Relaxed structures from a DFT study of interstitial Si at the Si core of the Frank partial of vacancy type in SiC (P63mc)

They can include metastable forms and reference structures, such as a clean host or a free molecule. Learned potentials proposed many of the starting structures, and made any amorphous part.

The defect in the dipole's cell (C360Si361, charge +2), relaxed in r2SCAN:
721
Lattice="15.9459 -19.0004 0.0069 16.0182 19.0004 0.1043 0 0 12.3107" pbc="T T T"
Si 21.269 -10.866 0.048
C 15.936 -9.082 0.034
Si 14.175 -8.382 0.027
C 14.191 -6.503 0.048
C 21.26 -8.97 0.054
Si 19.476 -8.425 0.05
Si 24.802 -8.013 0.074
C 19.484 -6.534 0.065
C 24.811 -6.126 0.078
Si 15.974 -5.938 0.062
Si 21.236 -5.846 0.075
Si 26.54 -5.256 0.082
C 16.017 -4.065 0.088
C 21.25 -3.978 0.083
C 10.705 -3.718 0.062
Si 17.774 -3.439 0.091
Si 12.539 -3.343 0.091
Si 22.98 -3.28 0.092
C 26.518 -3.277 0.085
C 17.829 -1.563 0.118
Si 16.09 -0.936 0.13
Si 21.236 -0.925 0.132
C 16.089 0.931 0.145
Si 19.456 1.565 0.089
C 8.98 2.873 0.117
C 24.673 3.004 0.093
C 14.267 3.415 0.14
C 19.452 3.429 0.096
Si 10.718 3.756 0.144
Si 21.205 3.995 0.087
Si 16 4.064 0.121
C 10.68 5.617 0.11
Si 7.12 5.762 0.068
C 15.994 5.935 0.104
Si 12.446 6.384 0.109
Si 17.752 6.578 0.095
C 7.131 7.675 0.069
C 12.464 8.264 0.095
C 17.764 8.466 0.084
Si 10.657 8.695 0.092
Si 15.989 9.079 0.087
C 10.665 10.583 0.082
Si 14.189 11.547 0.082
C 12.672 -1.516 0.163
C 23.039 -1.413 0.173
Si 10.965 -0.868 0.218
Si 14.354 1.554 0.177
C 11.026 0.921 0.275
Si 9.209 1.028 0.389
Si 24.27 1.22 0.44
Si 6.367 0.229 1.229
C 8.002 -3.328 1.412
Si 4.48 -2.309 1.434
C 4.513 -0.358 1.362
C 16.805 -16.756 1.496
C 18.626 -14.195 1.532
C 13.235 -14.061 1.526
Si 15.039 -13.497 1.531
C 9.727 -11.131 1.532
Si 13.282 -10.845 1.547
C 7.948 -8.4 1.51
Si 11.511 -8.166 1.546
C 6.173 -5.683 1.486
Si 7.976 -5.234 1.47
C 2.656 -2.908 1.468
Si 0.838 0.32 1.464
Si 22.115 1.529 1.547
C 6.354 2.292 1.486
Si 2.684 2.882 1.486
Si 20.414 -13.507 1.555
C 15.041 -11.582 1.553
C 20.407 -11.573 1.579
Si 18.612 -10.991 1.569
C 18.602 -9.089 1.584
C 13.263 -8.953 1.561
C 23.93 -8.721 1.612
Si 16.829 -8.461 1.58
Si 22.121 -8.288 1.603
C 16.842 -6.571 1.599
C 22.123 -6.416 1.613
C 11.515 -6.283 1.559
Si 18.606 -5.936 1.607
Si 13.333 -5.845 1.589
Si 23.868 -5.692 1.622
C 18.637 -4.061 1.625
C 13.387 -3.994 1.626
C 23.844 -3.867 1.626
Si 15.165 -3.425 1.632
Si 20.381 -3.401 1.633
Si 9.817 -3.017 1.605
Si 25.506 -2.972 1.629
C 29.151 -2.942 1.619
C 30.951 -0.317 1.603
Si 27.287 0.498 1.613
C 27.383 2.484 1.619
Si 29.215 3.011 1.615
Si 8.033 3.318 1.631
C 22.053 3.369 1.62
Si 23.843 3.776 1.617
Si 18.605 4.065 1.64
C 8.028 5.233 1.619
C 23.923 5.616 1.628
C 13.359 5.849 1.65
C 18.624 5.935 1.631
Si 25.744 5.973 1.623
Si 9.772 6.111 1.643
Si 15.11 6.543 1.641
Si 20.396 6.514 1.622
C 9.797 7.998 1.631
Si 7.984 8.393 1.611
C 15.119 8.428 1.628
C 20.413 8.39 1.617
Si 23.994 8.714 1.622
Si 13.326 8.947 1.631
Si 18.652 9.079 1.62
C 13.323 10.848 1.62
C 18.65 10.973 1.611
Si 11.518 11.31 1.618
Si 22.208 11.409 1.609
Si 16.87 11.628 1.614
C 11.51 13.239 1.617
C 16.864 13.548 1.605
Si 13.248 14.082 1.614
Si 18.66 14.168 1.593
Si 15.021 16.743 1.598
C 15.244 -1.559 1.665
C 20.432 -1.536 1.67
Si 24.205 -1.134 1.669
Si 13.52 -0.917 1.699
Si 18.675 -0.936 1.657
C 25.371 0.383 1.701
C 13.538 0.926 1.724
C 18.674 0.931 1.653
Si 16.923 1.568 1.674
C 11.66 3.329 1.692
C 16.867 3.443 1.657
Si 13.386 3.998 1.675
C 9.94 -1.181 1.787
Si 11.803 1.513 1.788
C 8.757 -0.071 2.04
C 7.286 -0.566 2.614
Si 7.19 -2.517 2.907
Si 3.594 0.306 2.935
C 14.06 -16.707 3.047
Si 15.897 -16.103 3.042
C 8.833 -5.964 3.027
Si 5.326 -4.953 3.018
C 5.361 -3.01 2.981
C 1.755 -0.33 2.984
C 3.6 2.24 3.015
Si 5.414 2.915 3.036
C 15.92 -14.18 3.066
Si 17.722 -13.554 3.075
Si 12.382 -13.327 3.069
C 17.721 -11.635 3.102
C 12.376 -11.416 3.083
Si 15.944 -10.977 3.097
Si 21.268 -10.87 3.129
Si 10.634 -10.591 3.074
C 15.936 -9.081 3.113
C 21.258 -8.979 3.137
C 10.598 -8.701 3.079
Si 14.175 -8.382 3.106
Si 19.475 -8.428 3.13
Si 8.848 -7.862 3.05
C 14.191 -6.502 3.126
C 19.484 -6.537 3.146
Si 15.975 -5.938 3.141
Si 10.659 -5.584 3.098
C 10.704 -3.719 3.14
Si 30.018 0.343 3.143
C 5.387 4.883 3.087
Si 7.12 5.762 3.147
C 7.131 7.675 3.149
C 21.309 10.842 3.148
Si 19.547 11.583 3.147
C 14.171 13.486 3.148
C 19.543 13.5 3.133
Si 15.956 14.177 3.141
C 15.942 16.105 3.128
Si 17.764 16.744 3.109
Si 24.804 -8.022 3.156
C 24.809 -6.145 3.16
Si 21.237 -5.857 3.155
Si 26.534 -5.255 3.165
C 16.019 -4.066 3.166
C 21.254 -3.985 3.167
Si 17.776 -3.441 3.167
Si 12.538 -3.344 3.169
Si 22.992 -3.315 3.178
C 26.506 -3.313 3.168
Si 28.201 -2.346 3.155
C 17.826 -1.566 3.184
C 12.669 -1.517 3.24
C 23.151 -1.403 3.201
Si 16.088 -0.937 3.2
Si 21.344 -0.908 3.18
C 28.113 -0.29 3.16
C 16.086 0.929 3.206
C 21.334 0.934 3.159
Si 24.796 1.222 3.215
Si 14.353 1.554 3.246
Si 19.531 1.566 3.175
C 8.98 2.873 3.194
C 24.645 3.029 3.171
Si 26.572 3.295 3.162
C 14.268 3.415 3.215
C 19.464 3.43 3.175
Si 10.718 3.756 3.221
Si 21.208 4.012 3.161
Si 16.001 4.064 3.194
C 26.583 5.204 3.168
C 10.681 5.617 3.188
C 15.995 5.936 3.179
C 21.259 5.861 3.158
Si 23.058 6.335 3.156
Si 12.447 6.384 3.186
Si 17.753 6.578 3.169
C 23.073 8.2 3.158
C 12.465 8.264 3.172
C 17.765 8.466 3.16
Si 10.66 8.695 3.168
Si 21.318 8.957 3.155
Si 15.989 9.08 3.164
C 10.668 10.583 3.157
C 15.982 10.979 3.154
Si 14.186 11.549 3.155
Si 10.963 -0.868 3.296
C 11.025 0.921 3.352
Si 9.209 1.028 3.466
Si 6.368 0.228 4.305
C 4.515 -0.359 4.436
Si 7.976 -5.234 4.548
C 8.002 -3.328 4.49
C 2.655 -2.909 4.541
Si 4.48 -2.309 4.509
Si 0.835 0.317 4.533
C 16.799 -16.759 4.574
C 18.624 -14.197 4.611
C 13.233 -14.064 4.605
Si 15.036 -13.501 4.609
Si 20.413 -13.507 4.635
C 15.04 -11.584 4.63
C 9.73 -11.123 4.612
Si 18.611 -10.991 4.648
Si 13.282 -10.845 4.627
C 13.262 -8.952 4.639
C 7.947 -8.401 4.59
Si 11.511 -8.166 4.625
C 11.515 -6.283 4.637
C 6.172 -5.683 4.564
C 6.355 2.292 4.564
Si 2.682 2.88 4.564
C 20.407 -11.573 4.661
C 18.602 -9.09 4.665
C 23.932 -8.718 4.697
Si 16.829 -8.462 4.659
Si 22.123 -8.287 4.682
C 16.844 -6.571 4.678
C 22.127 -6.415 4.694
Si 18.608 -5.935 4.688
Si 13.333 -5.845 4.667
Si 23.875 -5.695 4.702
C 18.641 -4.059 4.704
C 13.387 -3.994 4.703
C 23.858 -3.874 4.714
Si 15.165 -3.424 4.708
Si 20.387 -3.398 4.705
Si 9.817 -3.017 4.683
Si 25.516 -2.969 4.719
C 29.161 -2.958 4.676
C 15.242 -1.558 4.737
C 20.446 -1.534 4.692
Si 24.207 -1.124 4.743
Si 18.681 -0.934 4.707
C 30.947 -0.323 4.664
Si 27.272 0.492 4.727
C 18.651 0.933 4.694
Si 16.911 1.568 4.728
C 27.376 2.482 4.701
Si 29.208 3.006 4.695
Si 8.034 3.318 4.709
C 16.864 3.444 4.73
C 22.042 3.4 4.704
Si 23.83 3.835 4.693
Si 18.602 4.068 4.713
C 8.028 5.233 4.697
C 23.916 5.657 4.687
C 13.359 5.85 4.727
C 18.624 5.938 4.706
Si 25.745 5.982 4.715
Si 9.772 6.112 4.72
Si 15.111 6.543 4.717
Si 20.396 6.52 4.699
C 9.797 7.999 4.708
Si 7.985 8.395 4.692
C 15.12 8.428 4.706
C 20.414 8.394 4.696
Si 23.993 8.713 4.701
Si 13.327 8.947 4.708
Si 18.652 9.08 4.697
C 13.325 10.847 4.696
C 18.649 10.974 4.688
Si 11.519 11.31 4.696
Si 22.207 11.409 4.687
Si 16.869 11.628 4.69
C 11.512 13.232 4.695
C 16.862 13.547 4.679
Si 13.25 14.074 4.683
Si 18.659 14.167 4.669
Si 15.022 16.738 4.664
Si 13.519 -0.917 4.774
C 25.32 0.418 4.789
C 13.538 0.927 4.796
Si 22.088 1.561 4.768
C 11.66 3.329 4.769
Si 13.386 3.998 4.751
C 9.94 -1.181 4.865
Si 11.803 1.513 4.863
C 8.757 -0.071 5.118
C 7.286 -0.566 5.692
Si 24.209 1.395 5.95
Si 7.19 -2.517 5.985
Si 3.598 0.305 6.008
C 14.051 -16.725 6.123
Si 15.893 -16.107 6.121
C 15.915 -14.186 6.144
Si 12.374 -13.331 6.149
Si 8.848 -7.864 6.129
C 8.833 -5.965 6.105
Si 5.325 -4.953 6.096
C 5.359 -3.009 6.058
C 1.765 -0.33 6.053
C 3.602 2.24 6.091
Si 5.415 2.915 6.112
Si 17.719 -13.556 6.154
C 17.718 -11.636 6.18
C 12.379 -11.416 6.162
Si 15.94 -10.982 6.176
Si 21.27 -10.864 6.209
Si 10.636 -10.592 6.155
C 15.934 -9.085 6.192
C 21.262 -8.967 6.221
C 10.599 -8.701 6.159
Si 14.175 -8.382 6.184
Si 19.478 -8.424 6.209
Si 24.803 -8.007 6.244
C 14.191 -6.502 6.204
C 19.489 -6.533 6.226
Si 15.975 -5.937 6.218
Si 21.243 -5.845 6.233
Si 10.659 -5.584 6.176
Si 26.546 -5.252 6.245
C 16.018 -4.064 6.242
C 21.263 -3.978 6.248
C 10.704 -3.719 6.218
Si 17.775 -3.438 6.241
Si 12.538 -3.343 6.246
C 26.541 -3.307 6.247
Si 28.239 -2.369 6.209
C 17.826 -1.562 6.243
C 23.073 -1.427 6.226
Si 21.266 -0.908 6.227
C 28.169 -0.346 6.204
Si 30.042 0.329 6.209
C 21.131 0.927 6.222
Si 19.424 1.568 6.243
C 24.662 3.137 6.194
Si 26.517 3.27 6.237
Si 21.192 4.022 6.242
C 5.388 4.883 6.165
C 26.594 5.202 6.25
Si 7.12 5.763 6.225
C 21.253 5.867 6.242
Si 23.057 6.328 6.241
Si 17.753 6.579 6.246
C 7.131 7.676 6.227
C 23.073 8.194 6.24
C 12.464 8.266 6.25
C 17.766 8.466 6.238
Si 10.658 8.698 6.245
Si 21.318 8.955 6.236
Si 15.99 9.079 6.242
C 10.666 10.586 6.234
C 21.309 10.841 6.227
C 15.984 10.979 6.232
Si 14.188 11.547 6.232
Si 19.546 11.583 6.225
C 14.174 13.483 6.222
C 19.542 13.501 6.21
Si 15.958 14.176 6.216
C 15.946 16.103 6.2
Si 17.767 16.744 6.183
C 24.814 -6.119 6.252
Si 23.002 -3.291 6.252
C 12.671 -1.516 6.318
Si 16.088 -0.934 6.269
C 16.082 0.933 6.275
Si 14.35 1.555 6.319
C 8.98 2.873 6.272
C 14.266 3.415 6.291
C 19.443 3.436 6.254
Si 10.718 3.756 6.298
Si 15.999 4.065 6.27
C 10.681 5.618 6.266
C 15.995 5.936 6.256
Si 12.447 6.385 6.263
Si 10.965 -0.868 6.373
C 11.027 0.921 6.429
Si 9.21 1.028 6.544
Si 6.368 0.229 7.384
C 4.513 -0.358 7.514
C 16.808 -16.758 7.648
C 6.172 -5.683 7.642
Si 7.975 -5.234 7.626
C 8.002 -3.327 7.568
C 2.654 -2.908 7.62
Si 4.479 -2.309 7.587
Si 0.856 0.317 7.602
C 6.355 2.292 7.641
Si 2.686 2.882 7.64
C 18.626 -14.196 7.687
C 13.212 -14.098 7.681
Si 15.024 -13.518 7.687
Si 20.414 -13.506 7.711
C 15.033 -11.595 7.708
C 20.407 -11.571 7.738
C 9.725 -11.133 7.689
Si 18.611 -10.99 7.725
Si 13.28 -10.847 7.704
C 18.603 -9.087 7.742
C 13.262 -8.953 7.717
Si 16.829 -8.461 7.736
C 7.947 -8.404 7.669
Si 11.512 -8.166 7.703
C 11.516 -6.283 7.715
Si 13.333 -5.844 7.744
C 30.994 -0.322 7.726
C 23.652 0.948 7.659
Si 21.919 1.542 7.747
Si 18.658 14.168 7.747
Si 15.042 16.739 7.74
C 23.934 -8.714 7.774
Si 22.136 -8.26 7.761
C 16.842 -6.571 7.755
C 22.155 -6.369 7.774
Si 18.606 -5.933 7.764
Si 23.911 -5.598 7.79
C 18.634 -4.059 7.78
C 13.387 -3.993 7.781
C 23.94 -3.702 7.812
Si 15.166 -3.423 7.785
Si 20.377 -3.398 7.779
Si 9.817 -3.017 7.761
C 29.179 -2.962 7.755
Si 25.697 -2.843 7.83
C 15.249 -1.555 7.814
C 20.402 -1.536 7.76
Si 18.65 -0.93 7.782
Si 23.828 -0.823 7.805
Si 27.297 0.225 7.778
C 18.602 0.936 7.786
Si 16.881 1.571 7.816
C 27.286 2.372 7.773
Si 29.169 2.948 7.771
Si 8.035 3.319 7.787
C 11.66 3.329 7.847
C 16.854 3.446 7.811
C 22.031 3.372 7.776
Si 23.835 3.782 7.765
Si 13.386 3.998 7.829
Si 18.592 4.073 7.794
C 8.029 5.234 7.775
C 23.913 5.622 7.783
C 13.359 5.85 7.804
C 18.62 5.941 7.787
Si 25.744 5.967 7.786
Si 9.772 6.113 7.798
Si 15.112 6.542 7.795
Si 20.394 6.518 7.783
C 9.797 8.001 7.786
Si 7.984 8.398 7.769
C 15.121 8.427 7.783
C 20.413 8.392 7.777
Si 23.993 8.708 7.782
Si 13.329 8.945 7.786
Si 18.652 9.079 7.776
C 13.329 10.845 7.775
C 18.649 10.974 7.767
Si 11.524 11.304 7.772
Si 22.207 11.408 7.765
Si 16.869 11.629 7.768
C 11.524 13.222 7.771
C 16.861 13.549 7.758
Si 13.259 14.068 7.762
C 9.942 -1.181 7.943
Si 13.523 -0.915 7.851
C 13.54 0.928 7.875
Si 11.805 1.513 7.941
C 25.692 -0.94 8.123
C 8.759 -0.071 8.195
C 7.287 -0.565 8.769
C 5.359 -3.009 9.136
Si 7.19 -2.517 9.062
C 1.762 -0.328 9.138
Si 3.597 0.307 9.09
C 14.069 -16.719 9.197
Si 15.901 -16.101 9.192
C 15.92 -14.182 9.22
Si 17.721 -13.554 9.229
Si 12.372 -13.338 9.221
C 12.375 -11.421 9.238
Si 10.633 -10.597 9.23
C 10.598 -8.704 9.236
Si 8.848 -7.865 9.206
C 8.834 -5.965 9.183
Si 5.325 -4.953 9.174
C 3.603 2.241 9.169
Si 5.415 2.916 9.19
C 5.389 4.884 9.242
C 17.719 -11.635 9.256
Si 15.94 -10.982 9.25
Si 21.271 -10.86 9.283
C 15.934 -9.085 9.267
C 21.264 -8.959 9.291
Si 14.175 -8.382 9.261
Si 19.479 -8.419 9.284
Si 24.802 -8.005 9.312
C 14.19 -6.502 9.281
C 19.492 -6.527 9.3
C 24.821 -6.114 9.322
Si 15.974 -5.936 9.295
Si 21.246 -5.829 9.308
Si 10.659 -5.584 9.253
Si 26.567 -5.288 9.331
C 16.016 -4.064 9.32
C 21.266 -3.96 9.321
C 10.705 -3.718 9.296
Si 17.772 -3.438 9.32
C 26.592 -3.376 9.348
Si 12.54 -3.343 9.324
Si 22.988 -3.213 9.349
Si 28.302 -2.383 9.32
C 17.827 -1.562 9.335
Si 21.181 -0.91 9.314
C 28.341 -0.333 9.277
Si 30.117 0.331 9.274
C 21.105 0.929 9.28
Si 24.237 1.346 9.326
Si 19.4 1.575 9.325
C 8.981 2.873 9.35
Si 26.533 3.246 9.316
C 19.439 3.439 9.333
Si 21.198 4.004 9.318
C 26.589 5.183 9.319
C 10.681 5.618 9.343
Si 7.12 5.763 9.302
C 15.994 5.936 9.336
C 21.255 5.851 9.325
Si 23.06 6.313 9.325
Si 12.447 6.385 9.341
Si 17.751 6.58 9.327
C 7.131 7.677 9.303
C 23.073 8.184 9.32
C 12.464 8.266 9.328
C 17.765 8.466 9.317
Si 10.658 8.699 9.323
Si 21.319 8.953 9.315
Si 15.99 9.079 9.32
C 10.667 10.59 9.314
C 21.31 10.839 9.305
C 15.984 10.979 9.31
Si 14.189 11.546 9.313
Si 19.546 11.582 9.303
C 14.174 13.485 9.308
C 19.542 13.501 9.289
Si 15.958 14.178 9.298
C 15.947 16.107 9.286
Si 17.768 16.746 9.265
C 12.675 -1.515 9.396
C 22.957 -1.354 9.383
Si 16.087 -0.933 9.355
C 16.074 0.933 9.368
Si 14.345 1.555 9.405
C 24.665 3.094 9.356
C 14.263 3.415 9.371
Si 10.719 3.756 9.376
Si 15.995 4.066 9.352
Si 10.967 -0.868 9.451
C 11.029 0.921 9.508
Si 9.212 1.028 9.622
Si 25.639 -0.555 10.007
Si 6.368 0.229 10.462
C 8.002 -3.327 10.645
C 4.513 -0.357 10.594
C 16.808 -16.756 10.727
C 7.947 -8.405 10.745
C 6.172 -5.683 10.719
Si 7.976 -5.234 10.703
C 2.654 -2.907 10.7
Si 4.479 -2.308 10.666
Si 0.851 0.32 10.697
C 6.355 2.292 10.719
Si 2.686 2.883 10.718
C 18.627 -14.194 10.764
C 13.235 -14.067 10.757
Si 15.038 -13.5 10.763
Si 20.415 -13.505 10.787
C 15.04 -11.585 10.786
C 20.407 -11.57 10.811
C 9.726 -11.137 10.765
Si 18.611 -10.989 10.8
Si 13.281 -10.847 10.779
C 18.602 -9.087 10.816
C 13.262 -8.954 10.793
C 23.932 -8.715 10.845
Si 16.829 -8.462 10.811
Si 22.131 -8.267 10.836
Si 11.512 -8.167 10.779
C 16.841 -6.571 10.83
C 22.144 -6.38 10.847
C 11.516 -6.283 10.792
Si 18.604 -5.934 10.839
Si 13.333 -5.844 10.822
Si 9.817 -3.017 10.838
Si 25.586 -2.929 10.843
C 30.981 -0.318 10.835
Si 27.497 0.485 10.8
Si 21.978 1.504 10.775
C 27.384 2.463 10.85
Si 29.22 3.006 10.846
Si 7.984 8.397 10.844
C 18.649 10.973 10.845
Si 22.208 11.408 10.842
Si 16.869 11.629 10.847
C 16.862 13.549 10.838
Si 18.659 14.168 10.826
Si 15.043 16.742 10.836
Si 23.895 -5.63 10.854
C 18.631 -4.06 10.856
C 13.388 -3.993 10.859
C 23.903 -3.754 10.865
Si 15.166 -3.423 10.864
Si 20.37 -3.397 10.859
C 29.187 -2.96 10.869
C 15.25 -1.556 10.899
C 20.402 -1.535 10.885
Si 13.524 -0.916 10.932
Si 18.65 -0.933 10.884
C 18.615 0.934 10.878
Si 16.889 1.57 10.903
Si 8.034 3.318 10.864
C 11.66 3.329 10.926
C 22.06 3.338 10.855
C 16.856 3.446 10.89
Si 23.849 3.773 10.892
Si 13.386 3.998 10.909
Si 18.594 4.072 10.874
C 8.028 5.233 10.852
C 23.916 5.612 10.873
C 13.359 5.85 10.883
C 18.62 5.94 10.867
Si 25.744 5.962 10.862
Si 9.772 6.112 10.875
Si 15.111 6.542 10.874
Si 20.394 6.515 10.86
C 9.796 8.001 10.863
C 15.121 8.426 10.862
C 20.413 8.39 10.854
Si 23.993 8.706 10.858
Si 13.329 8.944 10.864
Si 18.652 9.079 10.854
C 13.33 10.843 10.854
Si 11.526 11.3 10.859
C 11.528 13.214 10.865
Si 13.261 14.069 10.855
C 9.942 -1.181 11.02
Si 23.612 -0.439 11.017
C 13.541 0.927 10.96
Si 11.805 1.513 11.022
C 8.758 -0.071 11.273
C 7.287 -0.566 11.847
Si 7.19 -2.517 12.14
C 5.36 -3.009 12.214
C 1.761 -0.328 12.223
Si 3.596 0.307 12.17
C 3.602 2.241 12.248
C 14.071 -16.706 12.279
Si 15.905 -16.099 12.273
C 15.922 -14.178 12.298
Si 17.723 -13.552 12.307
Si 12.376 -13.332 12.299
C 17.721 -11.634 12.333
C 12.376 -11.418 12.316
Si 15.944 -10.977 12.328
Si 10.634 -10.595 12.305
C 10.598 -8.704 12.312
Si 8.849 -7.863 12.282
C 8.834 -5.965 12.259
Si 10.659 -5.584 12.33
Si 5.325 -4.953 12.251
Si 5.414 2.916 12.268
C 5.388 4.884 12.319
Si 17.768 16.746 12.347
Si 28.233 -2.34 12.394
C 28.182 -0.293 12.4
Si 30.059 0.346 12.382
C 21.185 0.915 12.366
Si 26.536 3.256 12.393
C 26.589 5.186 12.397
C 21.259 5.846 12.393
Si 23.06 6.318 12.4
C 23.073 8.187 12.397
Si 21.319 8.954 12.391
C 21.31 10.84 12.382
C 15.984 10.979 12.389
Si 19.547 11.583 12.381
C 14.176 13.485 12.391
C 19.543 13.501 12.366
Si 15.96 14.178 12.379
C 15.948 16.107 12.372
